Relaxed structures from a DFT study of these cases:
- MoO2Br2 adsorbed on a full inhibitor layer of acetic acid (bound by AcOH + NH2* → C2H3O2* + NH3; 4.3 per nm²) on amorphous Si3N4 with 4.3 NH2 and 4.3 NH per nm²
- the reaction MoO2Br2 → MoO2Br2* (in which the surface's Si-N bond parts) at a full inhibitor layer of acetic acid (bound by AcOH + NH2* → C2H3O2* + NH3; 4.3 per nm²) on amorphous Si3N4 with 4.3 NH2 and 4.3 NH per nm²
- the reaction N-H* + MoO2Br2 → N-MoO2Br* + HBr at a full inhibitor layer of acetic acid (bound by AcOH + NH2* → C2H3O2* + NH3; 4.3 per nm²) on amorphous Si3N4 with 4.3 NH2 and 4.3 NH per nm²
- the reaction [C2H3O2]* + MoO2Br2 → Br* + [C2H3O2]MoO2Br at a full inhibitor layer of acetic acid (bound by AcOH + NH2* → C2H3O2* + NH3; 4.3 per nm²) on amorphous Si3N4 with 4.3 NH2 and 4.3 NH per nm²
- MoO2Br2 adsorbed on a full inhibitor layer of acetic acid (bound by AcOH + NH2* → C2H3O2* + NH3; 4.3 per nm²), less one molecule per cell, on amorphous Si3N4 with 4.3 NH2 and 4.3 NH per nm²
- the reaction MoO2Br2 → MoO2Br2* (in which the surface's Si-N bond parts) at a full inhibitor layer of acetic acid (bound by AcOH + NH2* → C2H3O2* + NH3; 4.3 per nm²), less one molecule per cell, on amorphous Si3N4 with 4.3 NH2 and 4.3 NH per nm²
- the reaction N-H* + MoO2Br2 → N-MoO2Br* + HBr at a full inhibitor layer of acetic acid (bound by AcOH + NH2* → C2H3O2* + NH3; 4.3 per nm²), less one molecule per cell, on amorphous Si3N4 with 4.3 NH2 and 4.3 NH per nm²
- the reaction [C2H3O2]* + MoO2Br2 → Br* + [C2H3O2]MoO2Br at a full inhibitor layer of acetic acid (bound by AcOH + NH2* → C2H3O2* + NH3; 4.3 per nm²), less one molecule per cell, on amorphous Si3N4 with 4.3 NH2 and 4.3 NH per nm²

They can include metastable forms and reference structures, such as a clean host or a free molecule. Learned potentials proposed many of the starting structures, and made any amorphous part.

A slab (Br2C10H33MoN41O12Si31), relaxed in r2SCAN+rVV10 with the first 39 atoms held:
130
Lattice="10.7284 0 0 0.5929 10.8538 0 0 0 27.5" pbc="T T F"
H 2.188 4.547 6
H 5.754 2.33 6.18
H 10.494 4.261 6.169
H 3.997 7.335 6.398
H 6.981 8.052 6.417
H 3.483 2.948 6.589
H 6.258 10.457 6.727
H 5.228 4.859 6.786
Si 1.007 4.577 6.898
H 1.956 8.568 7.009
H 10.335 1.802 7.178
N 3.734 6.919 7.282
Si 5.192 1.868 7.478
N 3.711 2.662 7.536
N 8.811 6.255 7.483
H 2.967 10.382 7.474
N 5.474 0.144 7.553
H 8.732 0.884 7.605
H 11.187 8.916 7.608
N 0.959 6.191 7.706
Si 7.428 7.49 7.714
N 8.138 0.096 7.828
Si 4.791 5.75 7.882
Si 2.231 7.385 7.867
N 10.335 8.554 8.019
N 1.193 3.546 8.275
Si 10.277 6.88 8.401
N 3.258 10.443 8.433
Si 10.619 2.415 8.501
N 6.178 6.616 8.522
Si 6.697 0.455 8.707
N 6.376 2.136 8.839
Si 2.889 3.427 8.774
Si 9.291 9.658 8.783
Si 8.696 4.95 8.914
N 7.897 8.588 8.904
N 9.094 3.269 8.985
N 3.942 4.813 9.137
N 2.371 7.853 9.543
Si 2.26 0.792 9.623
N 0.538 1.146 9.58
Si 3.483 9.261 9.637
Si 7.488 3.037 9.845
N 9.793 5.964 9.787
N 7.273 4.748 9.886
N 3.085 2.259 9.988
N 4.978 8.636 10.009
Si 6.631 8.928 10.028
Si 6.416 6.203 10.215
N 7.111 10.533 10.339
N 9.656 10.51 10.31
Si 3.943 5.071 10.833
N 3.393 10.549 10.824
Si 10.509 0.287 10.915
Si 1.992 7.041 11.08
N 7.002 7.61 11.111
N 5.006 6.282 11.232
N 2.305 5.318 11.258
Si 10.029 5.738 11.447
N 7.764 2.497 11.479
Si 8.43 10.308 11.505
Si 3.67 2.445 11.607
N 4.672 3.78 11.632
Si 4.736 7.939 11.637
N 0.404 7.034 11.709
N 0.936 9.714 11.691
N 10.516 4.108 11.816
N 3.041 7.988 12.119
N 4.741 1.247 12.165
N 10.452 1.377 12.293
Si 9.403 2.775 12.287
Si 1.445 4.225 12.321
N 8.988 8.824 12.32
Si 4.365 10.71 12.285
Si 10.642 8.525 12.37
Si 6.438 1.71 12.533
N 2.207 2.688 12.535
N 8.73 6.026 12.517
Si 7.937 7.502 12.518
H 4.931 4.084 12.57
N 5.213 9.274 12.642
Si 2.174 9.35 12.826
N 7.324 0.306 12.861
Si 1.269 1.402 13.213
H 8.532 5.361 13.258
N 2.902 10.837 13.324
H 5.878 9.286 13.402
H 7.685 0.09 13.785
O 9.03 3.273 13.811
O 6.24 2.699 13.858
O 1.388 4.906 13.877
O 7.068 7.724 13.918
N 0.944 8.541 13.879
O 3.612 5.21 14.053
H 1.243 7.593 14.104
C 2.514 5.213 14.562
O 0.72 1.717 14.753
O 6.922 5.65 14.768
C 6.694 6.828 14.868
O 9.888 10.29 14.855
O 5.446 0.957 15.046
C 5.708 2.132 14.994
C 8.899 2.919 15.114
O 8.446 1.868 15.468
O 2.665 2.394 15.647
O 9.804 7.619 15.581
H 5.108 8.026 15.617
H 5.012 4 15.708
C 1.53 2.022 15.801
H 10.37 4.307 15.767
H 8.725 4.902 15.831
Mo 10.621 9.093 15.785
C 9.346 4.025 16.016
C 2.26 5.545 15.997
C 5.986 7.497 15.997
C 5.531 3.122 16.09
H 1.26 5.944 16.159
H 6.513 3.451 16.429
H 3.014 6.243 16.351
H 6.641 8.251 16.44
Br 2.295 9.175 16.538
H 2.364 4.614 16.56
H 5.691 6.763 16.741
H 4.98 2.66 16.903
H 10.542 1.589 17.038
C 0.861 1.865 17.13
H 9.265 3.719 17.055
H 1.394 1.091 17.683
H 0.964 2.795 17.692
Br 9.907 9.715 18.044

A slab (Br2C10H33MoN41O12Si31), relaxed in r2SCAN+rVV10 with the first 39 atoms held:
130
Lattice="10.7284 0 0 0.5929 10.8538 0 0 0 27.5" pbc="T T F"
H 2.188 4.547 6
H 5.754 2.33 6.18
H 10.494 4.261 6.169
H 3.997 7.335 6.398
H 6.981 8.052 6.417
H 3.483 2.948 6.589
H 6.258 10.457 6.727
H 5.228 4.859 6.786
Si 1.007 4.577 6.898
H 1.956 8.568 7.009
H 10.335 1.802 7.178
N 3.734 6.919 7.282
Si 5.192 1.868 7.478
N 3.711 2.662 7.536
N 8.811 6.255 7.483
H 2.967 10.382 7.474
N 5.474 0.144 7.553
H 8.732 0.884 7.605
H 11.187 8.916 7.608
N 0.959 6.191 7.706
Si 7.428 7.49 7.714
N 8.138 0.096 7.828
Si 4.791 5.75 7.882
Si 2.231 7.385 7.867
N 10.335 8.554 8.019
N 1.193 3.546 8.275
Si 10.277 6.88 8.401
N 3.258 10.443 8.433
Si 10.619 2.415 8.501
N 6.178 6.616 8.522
Si 6.697 0.455 8.707
N 6.376 2.136 8.839
Si 2.889 3.427 8.774
Si 9.291 9.658 8.783
Si 8.696 4.95 8.914
N 7.897 8.588 8.904
N 9.094 3.269 8.985
N 3.942 4.813 9.137
N 2.371 7.853 9.543
Si 2.264 0.796 9.617
N 0.54 1.148 9.577
Si 3.484 9.26 9.635
Si 7.494 3.036 9.834
N 9.799 5.957 9.79
N 7.268 4.741 9.88
N 3.082 2.267 9.996
N 4.978 8.633 10.021
Si 6.635 8.915 10.034
Si 6.415 6.197 10.213
N 7.103 10.528 10.334
N 9.643 10.526 10.314
Si 3.922 5.096 10.828
N 3.426 10.563 10.805
Si 10.522 0.262 10.905
Si 1.958 7.074 11.107
N 7.046 7.579 11.076
N 5.003 6.293 11.234
N 2.288 5.339 11.271
N 7.783 2.492 11.472
Si 10.025 5.75 11.454
Si 8.42 10.314 11.506
Si 3.668 2.461 11.612
N 4.655 3.806 11.633
Si 4.698 7.942 11.64
N 0.963 9.679 11.607
N 10.501 4.101 11.832
N 11.102 7.056 11.752
N 3.03 8 12.143
N 4.752 1.272 12.181
N 10.48 1.357 12.299
Si 9.424 2.748 12.272
Si 1.435 4.238 12.334
Si 4.388 10.712 12.251
Si 10.634 8.574 12.436
N 8.955 8.844 12.353
Si 6.454 1.729 12.509
N 8.698 5.994 12.507
Si 7.929 7.491 12.503
N 2.222 2.709 12.565
H 4.924 4.118 12.562
N 5.274 9.284 12.596
Si 2.138 9.368 12.845
N 7.363 0.357 12.863
Si 1.294 1.39 13.211
N 2.947 10.84 13.298
H 8.768 5.52 13.402
H 5.667 9.181 13.521
O 6.288 2.794 13.802
H 7.987 10.748 13.764
O 9.08 3.144 13.874
O 1.285 4.969 13.854
O 6.947 7.546 13.86
N 0.856 8.828 13.871
O 3.47 5.359 14.159
C 2.323 5.453 14.546
H 0.906 8.223 14.674
O 0.883 1.77 14.763
C 5.691 2.358 14.942
O 5.409 1.193 15.107
C 9.056 2.607 15.081
C 7.166 7.012 15.082
O 8.607 1.476 15.255
H 4.764 4.188 15.437
O 8.16 6.382 15.355
O 8.316 9.852 15.457
H 5.126 6.802 15.584
C 1.762 1.905 15.814
H 10.479 3.971 15.808
C 1.932 6.109 15.834
C 5.439 3.466 15.904
H 0.867 6.335 15.873
H 2.53 7.008 15.983
C 6.021 7.273 16.003
H 2.363 10.619 16.029
H 3.358 0.576 16.114
C 9.546 3.52 16.142
H 6.374 3.989 16.118
H 5.838 8.348 16.061
O 2.027 3.002 16.227
H 8.826 4.333 16.268
C 2.302 0.638 16.391
H 2.164 5.41 16.64
O 10.725 10.601 16.639
H 5.002 3.077 16.818
Mo 9.048 10.64 16.769
H 6.233 6.878 16.992
H 9.682 2.995 17.082
H 2.244 0.706 17.477
Br 7.388 1.542 18.135
Br 8.691 8.942 18.471

A slab (C10H33N41O10Si31), relaxed in r2SCAN+rVV10 with the first 39 atoms held:
125
Lattice="10.7284 0 0 0.5929 10.8538 0 0 0 25" pbc="T T F"
H 2.188 4.547 6
H 5.754 2.33 6.18
H 10.494 4.261 6.169
H 3.997 7.335 6.398
H 6.981 8.052 6.418
H 3.483 2.948 6.589
H 6.258 10.457 6.727
H 5.228 4.859 6.786
Si 1.007 4.577 6.898
H 1.956 8.568 7.009
H 10.335 1.802 7.179
N 3.734 6.919 7.282
Si 5.192 1.868 7.478
N 3.711 2.662 7.536
N 8.811 6.255 7.483
H 2.967 10.382 7.474
N 5.474 0.144 7.553
H 8.732 0.884 7.606
H 11.187 8.916 7.608
N 0.959 6.191 7.706
Si 7.428 7.49 7.714
N 8.138 0.096 7.828
Si 4.791 5.75 7.882
Si 2.231 7.385 7.867
N 10.335 8.554 8.019
N 1.193 3.546 8.275
Si 10.277 6.88 8.401
N 3.258 10.443 8.433
Si 10.619 2.415 8.501
N 6.178 6.616 8.522
Si 6.697 0.455 8.707
N 6.376 2.136 8.839
Si 2.889 3.427 8.774
Si 9.291 9.658 8.783
Si 8.696 4.95 8.914
N 7.897 8.588 8.904
N 9.094 3.269 8.985
N 3.942 4.813 9.137
N 2.371 7.853 9.543
Si 2.26 0.793 9.617
N 0.537 1.142 9.573
Si 3.485 9.26 9.636
Si 7.493 3.038 9.836
N 9.797 5.961 9.789
N 7.269 4.743 9.878
N 3.081 2.263 9.989
N 4.978 8.631 10.018
Si 6.635 8.918 10.034
Si 6.419 6.199 10.212
N 7.105 10.529 10.345
N 9.643 10.504 10.317
Si 3.932 5.092 10.829
N 3.416 10.559 10.81
Si 10.515 0.259 10.902
Si 1.966 7.068 11.103
N 7.049 7.585 11.082
N 5.011 6.29 11.238
N 2.299 5.336 11.273
Si 10.03 5.747 11.45
N 7.775 2.502 11.473
Si 8.421 10.295 11.517
Si 3.669 2.456 11.602
N 4.659 3.799 11.633
Si 4.704 7.941 11.641
N 0.96 9.686 11.629
N 11.112 7.048 11.75
N 10.51 4.104 11.817
N 3.034 7.995 12.141
N 4.749 1.264 12.162
N 10.466 1.361 12.281
Si 9.418 2.762 12.273
Si 1.44 4.229 12.321
Si 4.381 10.712 12.258
Si 10.65 8.56 12.441
N 8.973 8.833 12.373
Si 6.444 1.72 12.5
N 2.217 2.698 12.545
N 8.704 5.988 12.507
Si 7.94 7.485 12.503
H 4.905 4.104 12.572
N 5.254 9.283 12.603
Si 2.145 9.362 12.849
N 7.304 0.309 12.864
Si 1.281 1.391 13.19
N 2.939 10.842 13.312
H 8.752 5.471 13.379
H 5.767 9.232 13.469
H 7.729 0.195 13.777
O 6.283 2.734 13.827
O 9.078 3.178 13.849
O 1.314 4.933 13.861
O 6.943 7.552 13.853
N 0.879 8.786 13.883
O 3.517 5.221 14.176
C 2.373 5.327 14.572
H 0.974 8.09 14.608
O 0.812 1.738 14.73
C 5.716 2.258 14.974
O 5.36 1.112 15.095
C 9.003 2.577 15.059
C 7.091 6.964 15.057
O 8.602 1.454 15.227
O 8.102 6.389 15.387
H 5.065 6.51 15.411
H 4.779 3.994 15.694
C 1.594 1.783 15.846
H 10.456 3.849 15.928
C 2.01 5.91 15.904
C 5.857 7.098 15.887
H 5.528 8.139 15.907
C 5.584 3.325 16.008
H 0.95 6.15 15.971
O 2.292 2.732 16.088
C 9.446 3.5 16.149
H 6.498 3.915 16.068
H 2.622 6.791 16.097
H 2.401 10.572 16.149
H 8.812 4.388 16.166
C 1.418 0.576 16.702
H 2.247 5.161 16.662
H 0.353 0.392 16.855
H 6.039 6.735 16.895
H 5.333 2.882 16.967
H 9.414 2.988 17.107
H 1.945 0.691 17.645

A slab (Br2C10H33MoN41O12Si31), relaxed in r2SCAN+rVV10 with the first 39 atoms held:
130
Lattice="10.7284 0 0 0.5929 10.8538 0 0 0 27.5" pbc="T T F"
H 2.188 4.547 6
H 5.754 2.33 6.18
H 10.494 4.261 6.169
H 3.997 7.335 6.398
H 6.981 8.052 6.417
H 3.483 2.948 6.589
H 6.258 10.457 6.727
H 5.228 4.859 6.786
Si 1.007 4.577 6.898
H 1.956 8.568 7.009
H 10.335 1.802 7.178
N 3.734 6.919 7.282
Si 5.192 1.868 7.478
N 3.711 2.662 7.536
N 8.811 6.255 7.483
H 2.967 10.382 7.474
N 5.474 0.144 7.553
H 8.732 0.884 7.605
H 11.187 8.916 7.608
N 0.959 6.191 7.706
Si 7.428 7.49 7.714
N 8.138 0.096 7.828
Si 4.791 5.75 7.882
Si 2.231 7.385 7.867
N 10.335 8.554 8.019
N 1.193 3.546 8.275
Si 10.277 6.88 8.401
N 3.258 10.443 8.433
Si 10.619 2.415 8.501
N 6.178 6.616 8.522
Si 6.697 0.455 8.707
N 6.376 2.136 8.839
Si 2.889 3.427 8.774
Si 9.291 9.658 8.783
Si 8.696 4.95 8.914
N 7.897 8.588 8.904
N 9.094 3.269 8.985
N 3.942 4.813 9.137
N 2.371 7.853 9.543
Si 2.267 0.797 9.617
N 0.545 1.152 9.567
Si 3.478 9.261 9.635
Si 7.49 3.036 9.842
N 9.808 5.955 9.797
N 7.272 4.744 9.886
N 3.091 2.261 9.988
N 4.972 8.64 10.022
Si 6.629 8.917 10.026
Si 6.411 6.197 10.212
N 7.097 10.528 10.327
N 9.639 10.547 10.3
Si 3.932 5.079 10.836
N 3.41 10.558 10.815
Si 10.516 0.283 10.886
Si 1.97 7.054 11.101
N 7.023 7.588 11.076
N 4.999 6.289 11.232
N 2.294 5.328 11.275
N 7.776 2.49 11.48
Si 10.036 5.747 11.471
Si 8.419 10.33 11.486
Si 3.683 2.448 11.605
N 4.681 3.786 11.624
Si 4.705 7.94 11.636
N 0.952 9.679 11.561
N 0.389 7.058 11.764
N 10.524 4.113 11.873
N 3.024 7.995 12.133
N 4.757 1.252 12.172
N 10.479 1.357 12.284
Si 9.425 2.749 12.287
N 8.95 8.846 12.31
Si 4.384 10.709 12.267
Si 1.464 4.232 12.367
Si 10.618 8.582 12.38
Si 6.455 1.718 12.533
N 2.227 2.684 12.542
N 8.732 6.037 12.528
Si 7.917 7.502 12.498
H 4.92 4.099 12.565
N 5.262 9.277 12.611
Si 2.147 9.378 12.772
N 7.408 0.363 12.864
Si 1.296 1.39 13.206
H 8.46 5.352 13.224
N 2.919 10.825 13.301
H 5.602 9.18 13.559
H 7.871 10.679 13.711
O 9.008 3.192 13.827
N 0.84 8.834 13.85
O 6.248 2.668 13.894
O 7.017 7.655 13.895
O 1.482 4.822 13.957
O 3.712 5.104 14.01
C 2.666 4.981 14.606
O 6.809 5.522 14.565
O 0.732 1.741 14.739
C 6.606 6.695 14.761
O 5.604 0.835 15.032
C 5.792 2.029 15.014
C 8.918 2.877 15.117
O 8.637 1.771 15.527
O 2.691 7.663 15.524
H 8.55 0.131 15.614
H 4.837 7.462 15.598
Mo 1.099 8.23 15.633
O 2.772 1.792 15.668
H 10.011 4.615 15.694
C 1.576 1.851 15.799
H 5.375 3.953 15.835
H 8.275 4.723 15.863
C 5.865 7.263 15.919
Br 8.897 9.572 15.917
C 9.127 4.056 16.001
O 10.811 6.917 15.977
C 2.576 4.929 16.095
C 5.606 2.946 16.173
H 6.3 8.207 16.245
H 2.837 3.915 16.396
H 1.583 5.183 16.455
H 3.317 5.601 16.515
H 6.548 2.973 16.726
H 5.834 6.54 16.73
H 4.836 2.536 16.819
H 9.186 3.747 17.04
H 10.632 1.629 17.131
C 0.872 2.12 17.089
H 0.712 3.197 17.164
Br 1.365 9.708 17.56
H 1.507 1.809 17.913

A slab (BrC10H32MoN41O12Si31), relaxed in r2SCAN+rVV10 with the first 39 atoms held:
128
Lattice="10.7284 0 0 0.5929 10.8538 0 0 0 27.5" pbc="T T F"
H 2.188 4.547 6
H 5.754 2.33 6.18
H 10.494 4.261 6.169
H 3.997 7.335 6.398
H 6.981 8.052 6.417
H 3.483 2.948 6.589
H 6.258 10.457 6.727
H 5.228 4.859 6.786
Si 1.007 4.577 6.898
H 1.956 8.568 7.009
H 10.335 1.802 7.178
N 3.734 6.919 7.282
Si 5.192 1.868 7.478
N 3.711 2.662 7.536
N 8.811 6.255 7.483
H 2.967 10.382 7.474
N 5.474 0.144 7.553
H 8.732 0.884 7.605
H 11.187 8.916 7.608
N 0.959 6.191 7.706
Si 7.428 7.49 7.714
N 8.138 0.096 7.828
Si 4.791 5.75 7.882
Si 2.231 7.385 7.867
N 10.335 8.554 8.019
N 1.193 3.546 8.275
Si 10.277 6.88 8.401
N 3.258 10.443 8.433
Si 10.619 2.415 8.501
N 6.178 6.616 8.522
Si 6.697 0.455 8.707
N 6.376 2.136 8.839
Si 2.889 3.427 8.774
Si 9.291 9.658 8.783
Si 8.696 4.95 8.914
N 7.897 8.588 8.904
N 9.094 3.269 8.985
N 3.942 4.813 9.137
N 2.371 7.853 9.543
Si 2.265 0.794 9.619
N 0.542 1.147 9.569
Si 3.484 9.26 9.634
Si 7.489 3.037 9.842
N 9.797 5.962 9.792
N 7.269 4.744 9.88
N 3.089 2.259 9.986
N 4.975 8.63 10.016
Si 6.631 8.919 10.031
Si 6.417 6.199 10.214
N 7.103 10.53 10.337
N 9.643 10.519 10.309
Si 3.937 5.079 10.834
N 3.413 10.554 10.815
Si 10.511 0.283 10.89
Si 1.98 7.049 11.095
N 7.031 7.593 11.088
N 5.007 6.287 11.237
N 2.301 5.325 11.269
N 7.771 2.497 11.478
Si 10.031 5.739 11.457
Si 8.419 10.312 11.503
Si 3.674 2.444 11.603
N 4.67 3.784 11.63
Si 4.71 7.938 11.64
N 0.962 9.688 11.59
N 0.395 7.044 11.741
N 10.526 4.109 11.831
N 3.026 7.993 12.139
N 4.751 1.252 12.166
N 10.461 1.36 12.28
Si 9.417 2.768 12.284
Si 1.455 4.225 12.341
Si 10.634 8.561 12.347
N 8.971 8.836 12.334
Si 4.382 10.708 12.27
Si 6.445 1.72 12.527
N 2.213 2.677 12.532
N 8.709 6.003 12.506
Si 7.934 7.489 12.507
H 4.909 4.091 12.572
N 5.242 9.274 12.617
Si 2.151 9.37 12.806
N 7.337 0.321 12.859
Si 1.277 1.388 13.197
H 8.634 5.424 13.337
N 2.922 10.829 13.311
H 5.806 9.237 13.453
H 7.591 0.055 13.801
O 9.081 3.239 13.831
O 6.252 2.707 13.858
O 1.432 4.84 13.916
O 7.041 7.672 13.901
N 0.85 8.774 13.856
O 3.65 5.17 14.047
C 2.566 5.104 14.593
O 0.734 1.632 14.744
O 7.141 5.678 14.94
C 6.686 6.789 14.874
O 5.479 0.957 15.049
C 5.739 2.134 14.994
C 8.945 2.736 15.08
H 4.765 7.59 15.249
O 8.499 1.642 15.302
O 10.336 6.715 15.451
Mo 10.969 8.284 15.579
O 2.642 2.269 15.746
H 5.08 4.012 15.713
C 1.56 1.748 15.822
C 5.684 7.387 15.805
H 10.407 4.028 15.897
H 8.776 4.618 16.035
C 5.576 3.121 16.095
C 9.385 3.717 16.112
C 2.387 5.305 16.063
H 6.052 8.34 16.188
H 6.565 3.431 16.436
H 1.345 5.281 16.363
H 2.822 6.261 16.35
Br 9.135 9.643 16.365
H 2.941 4.514 16.567
H 5.473 6.698 16.618
O 1.541 8.317 16.665
H 5.016 2.667 16.905
H 10.61 1.184 17.035
H 1.257 0.085 17.063
C 0.969 1.142 17.051
H 9.304 3.282 17.105
H 1.382 1.614 17.939

A slab (Br2C10H33MoN41O12Si31), relaxed in r2SCAN+rVV10 with the first 39 atoms held:
130
Lattice="10.7284 0 0 0.5929 10.8538 0 0 0 27.5" pbc="T T F"
H 2.188 4.547 6
H 5.754 2.33 6.18
H 10.494 4.261 6.169
H 3.997 7.335 6.398
H 6.981 8.052 6.417
H 3.483 2.948 6.589
H 6.258 10.457 6.727
H 5.228 4.859 6.786
Si 1.007 4.577 6.898
H 1.956 8.568 7.009
H 10.335 1.802 7.178
N 3.734 6.919 7.282
Si 5.192 1.868 7.478
N 3.711 2.662 7.536
N 8.811 6.255 7.483
H 2.967 10.382 7.474
N 5.474 0.144 7.553
H 8.732 0.884 7.605
H 11.187 8.916 7.608
N 0.959 6.191 7.706
Si 7.428 7.49 7.714
N 8.138 0.096 7.828
Si 4.791 5.75 7.882
Si 2.231 7.385 7.867
N 10.335 8.554 8.019
N 1.193 3.546 8.275
Si 10.277 6.88 8.401
N 3.258 10.443 8.433
Si 10.619 2.415 8.501
N 6.178 6.616 8.522
Si 6.697 0.455 8.707
N 6.376 2.136 8.839
Si 2.889 3.427 8.774
Si 9.291 9.658 8.783
Si 8.696 4.95 8.914
N 7.897 8.588 8.904
N 9.094 3.269 8.985
N 3.942 4.813 9.137
N 2.371 7.853 9.543
Si 2.236 0.797 9.614
N 0.521 1.124 9.61
Si 3.467 9.266 9.634
Si 7.493 3.039 9.835
N 9.795 5.97 9.794
N 7.267 4.746 9.876
N 3.076 2.259 9.983
N 4.973 8.673 10.004
Si 6.63 8.925 10.018
Si 6.393 6.19 10.204
N 7.147 10.531 10.322
N 9.739 10.415 10.354
Si 3.909 5.103 10.827
N 3.335 10.547 10.816
Si 10.56 0.218 11.03
Si 1.967 7.099 11.115
N 6.973 7.589 11.079
N 4.98 6.305 11.213
N 2.281 5.37 11.262
N 7.791 2.5 11.462
Si 10.022 5.756 11.459
Si 8.436 10.293 11.493
Si 3.682 2.476 11.588
N 4.667 3.821 11.617
Si 4.722 7.959 11.625
N 10.518 4.134 11.836
N 11.109 7.071 11.757
N 4.782 1.272 12.079
N 3.037 8.035 12.116
N 0.871 9.691 12.131
Si 4.388 10.75 12.224
N 10.506 1.406 12.305
Si 9.434 2.779 12.276
Si 1.451 4.271 12.335
N 8.867 8.809 12.284
Si 6.464 1.723 12.493
N 2.238 2.75 12.534
N 8.694 6.017 12.51
Si 7.858 7.473 12.502
Si 10.495 8.464 12.517
H 4.898 4.122 12.563
N 5.223 9.308 12.61
N 7.357 0.328 12.837
Si 2.304 9.359 13.053
Si 1.332 1.451 13.213
N 2.418 0.096 13.285
H 8.559 5.385 13.293
H 5.833 9.309 13.413
H 7.643 0.106 13.781
O 6.246 2.695 13.832
O 9.059 3.227 13.822
O 1.395 4.92 13.9
O 6.955 7.637 13.888
O 3.617 5.244 14.038
O 10.536 8.163 14.164
C 2.529 5.205 14.572
N 2.117 8.854 14.714
O 0.78 1.726 14.761
O 7.041 5.627 14.888
C 6.606 6.748 14.854
O 5.437 0.935 14.983
C 5.717 2.108 14.955
C 8.9 2.698 15.061
O 8.494 1.586 15.264
H 4.679 7.47 15.28
H 2.892 9.233 15.251
O 2.732 2.379 15.65
H 5.004 3.942 15.725
C 1.609 1.97 15.806
C 5.628 7.345 15.81
Mo 11.192 8.687 15.795
H 10.277 4.045 15.948
H 8.611 4.573 15.985
C 2.322 5.44 16.031
O 10.563 10.21 16.02
C 5.565 3.075 16.075
C 9.253 3.702 16.107
H 5.963 8.331 16.135
H 1.275 5.586 16.287
H 6.549 3.435 16.372
H 2.912 6.294 16.355
H 2.696 4.557 16.554
H 5.48 6.684 16.659
H 5.06 2.591 16.904
Br 9.719 7.149 17.048
H 10.661 1.471 17.067
C 0.995 1.682 17.138
H 9.137 3.279 17.101
H 1.499 0.804 17.549
Br 2.09 8.705 17.713
H 1.193 2.516 17.812

A slab (C10H33N41O10Si31), relaxed in r2SCAN+rVV10 with the first 39 atoms held:
125
Lattice="10.7284 0 0 0.5929 10.8538 0 0 0 25" pbc="T T F"
H 2.188 4.547 6
H 5.754 2.33 6.18
H 10.494 4.261 6.169
H 3.997 7.335 6.398
H 6.981 8.052 6.418
H 3.483 2.948 6.589
H 6.258 10.457 6.727
H 5.228 4.859 6.786
Si 1.007 4.577 6.898
H 1.956 8.568 7.009
H 10.335 1.802 7.179
N 3.734 6.919 7.282
Si 5.192 1.868 7.478
N 3.711 2.662 7.536
N 8.811 6.255 7.483
H 2.967 10.382 7.474
N 5.474 0.144 7.553
H 8.732 0.884 7.606
H 11.187 8.916 7.608
N 0.959 6.191 7.706
Si 7.428 7.49 7.714
N 8.138 0.096 7.828
Si 4.791 5.75 7.882
Si 2.231 7.385 7.867
N 10.335 8.554 8.019
N 1.193 3.546 8.275
Si 10.277 6.88 8.401
N 3.258 10.443 8.433
Si 10.619 2.415 8.501
N 6.178 6.616 8.522
Si 6.697 0.455 8.707
N 6.376 2.136 8.839
Si 2.889 3.427 8.774
Si 9.291 9.658 8.783
Si 8.696 4.95 8.914
N 7.897 8.588 8.904
N 9.094 3.269 8.985
N 3.942 4.813 9.137
N 2.371 7.853 9.543
Si 2.26 0.793 9.616
N 0.537 1.145 9.575
Si 3.484 9.259 9.635
Si 7.493 3.038 9.838
N 9.797 5.961 9.791
N 7.269 4.744 9.879
N 3.08 2.263 9.988
N 4.978 8.628 10.014
Si 6.632 8.919 10.031
Si 6.418 6.2 10.214
N 7.104 10.529 10.342
N 9.642 10.513 10.316
Si 3.932 5.091 10.829
N 3.418 10.558 10.807
Si 10.515 0.263 10.904
Si 1.97 7.067 11.104
N 7.042 7.59 11.086
N 5.01 6.289 11.238
N 2.301 5.336 11.276
N 7.775 2.504 11.478
Si 10.033 5.748 11.453
Si 8.419 10.298 11.513
Si 3.667 2.456 11.599
N 4.66 3.798 11.635
Si 4.709 7.941 11.64
N 0.964 9.688 11.622
N 0.387 7.049 11.748
N 10.513 4.107 11.832
N 4.749 1.263 12.148
N 3.036 7.997 12.139
N 10.466 1.36 12.29
Si 9.421 2.764 12.281
Si 1.446 4.234 12.334
Si 4.38 10.713 12.255
Si 10.653 8.562 12.433
N 8.977 8.835 12.358
Si 6.439 1.715 12.492
N 2.221 2.699 12.549
N 8.707 5.994 12.511
Si 7.944 7.491 12.502
H 4.889 4.106 12.577
N 5.246 9.284 12.605
Si 2.146 9.364 12.845
N 7.284 0.297 12.864
Si 1.284 1.393 13.199
N 2.936 10.845 13.304
H 8.744 5.479 13.385
H 5.819 9.252 13.433
H 7.775 0.245 13.753
O 6.279 2.72 13.831
O 9.072 3.168 13.859
O 1.335 4.95 13.865
O 6.963 7.585 13.858
N 0.875 8.79 13.878
O 3.545 5.155 14.212
C 2.4 5.325 14.582
H 0.972 8.089 14.597
O 0.851 1.793 14.738
C 5.646 2.279 14.952
C 8.972 2.529 15.048
O 5.206 1.159 15.059
C 7.058 6.976 15.057
O 8.624 1.379 15.162
O 8.007 6.302 15.379
H 4.993 6.742 15.402
H 5.89 4.292 15.677
C 1.629 1.824 15.859
C 2.042 5.985 15.879
C 5.844 7.226 15.891
H 5.637 8.297 15.939
H 2.774 0.079 15.976
C 5.58 3.313 16.03
H 10.308 3.844 16.03
H 0.974 6.178 15.959
H 2.611 6.909 15.983
C 9.31 3.433 16.185
H 8.62 4.278 16.199
O 2.021 2.874 16.298
H 1.65 10.662 16.288
H 4.561 3.348 16.415
C 1.889 0.487 16.47
H 2.338 5.313 16.685
H 6.236 2.989 16.841
H 5.98 6.819 16.889
H 9.265 2.882 17.12
H 2.097 0.602 17.531
